Relaxed crystal structures

K2PdBr3F (Amm2), relaxed in r2SCAN+rVV10:
{"group": "Amm2", "cell": {"a": 3.953, "b": 8.877, "c": 10.782}, "sites": [["K", "4d", 0, 0.2053, 0], ["Pd", "2b", 0.5, 0, 0.2432], ["Br", "2b", 0.5, 0, 0.4643], ["Br", "4e", 0.5, 0.2238, 0.7443], ["F", "2b", 0.5, 0, 0.0517]]}

KBrF4 (I4/mcm), relaxed in r2SCAN+rVV10:
{"group": "I4/mcm", "cell": {"a": 6.097, "c": 10.968}, "sites": [["K", "4a", 0, 0, 0.25], ["Br", "4d", 0, 0.5, 0], ["F", "16l", 0.1569, 0.6569, 0.1234]]}

KBrF2 (P4/mmm), relaxed in r2SCAN+rVV10:
{"group": "P4/mmm", "cell": {"a": 3.571, "c": 6.449}, "sites": [["K", "1d", 0.5, 0.5, 0.5], ["Br", "1a", 0, 0, 0], ["F", "2g", 0, 0, 0.3083]]}

KBr2F (P4/mmm), relaxed in r2SCAN+rVV10:
{"group": "P4/mmm", "cell": {"a": 3.808, "c": 7.314}, "sites": [["K", "1c", 0.5, 0.5, 0], ["F", "1a", 0, 0, 0], ["Br", "2g", 0, 0, 0.3393]]}

K2PdBr2F2 (Cmmm), relaxed in r2SCAN+rVV10:
{"group": "Cmmm", "cell": {"a": 8.148, "b": 10.508, "c": 3.791}, "sites": [["Pd", "2a", 0, 0, 0], ["K", "4f", 0.25, 0.25, 0.5], ["Br", "4g", 0.2981, 0, 0], ["F", "4i", 0, 0.1896, 0]]}

KBr3 (P4/mmm), relaxed in r2SCAN:
{"group": "P4/mmm", "cell": {"a": 4.306, "c": 8.35}, "sites": [["K", "1d", 0.5, 0.5, 0.5], ["Br", "1a", 0, 0, 0], ["Br", "2g", 0, 0, 0.307]]}

K2PdBr2F2 (Pmm2), relaxed in r2SCAN+rVV10:
{"group": "Pmm2", "cell": {"a": 6.766, "b": 3.749, "c": 6.641}, "sites": [["Pd", "1a", 0, 0, 0], ["K", "1b", 0, 0.5, 0.5731], ["K", "1d", 0.5, 0.5, 0.8991], ["Br", "2e", 0.2517, 0, 0.2494], ["F", "2e", 0.2127, 0, 0.7802]]}

K2PdBr3F3 (R3m), relaxed in r2SCAN+rVV10:
{"group": "R3m", "cell": {"a": 6.921, "c": 15.787}, "sites": [["Pd", "3a", 0, 0, 0], ["K", "3a", 0, 0, 0.257], ["K", "3a", 0, 0, 0.7844], ["Br", "9b", 0.164, 0.836, 0.0883], ["F", "9b", 0.869, 0.131, 0.9245]]}

K2PdBr3F3 (Fmm2), relaxed in r2SCAN+rVV10:
{"group": "Fmm2", "cell": {"a": 8.483, "b": 9.465, "c": 10.262}, "sites": [["Pd", "4a", 0, 0, 0], ["K", "8b", 0.25, 0.25, 0.2973], ["Br", "8d", 0.2909, 0, 0.0185], ["Br", "4a", 0, 0, 0.2344], ["F", "8c", 0, 0.2046, -0.0091], ["F", "4a", 0, 0, 0.8068]]}

K2PdBr3F3 (P3m1), relaxed in r2SCAN+rVV10:
{"group": "P3m1", "cell": {"a": 6.684, "c": 5.541}, "sites": [["Pd", "1a", 0, 0, 0], ["K", "1b", "1/3", "2/3", 0.7804], ["K", "1c", "2/3", "1/3", 0.5424], ["Br", "3d", 0.1672, 0.8328, 0.2526], ["F", "3d", 0.8583, 0.1417, 0.7942]]}
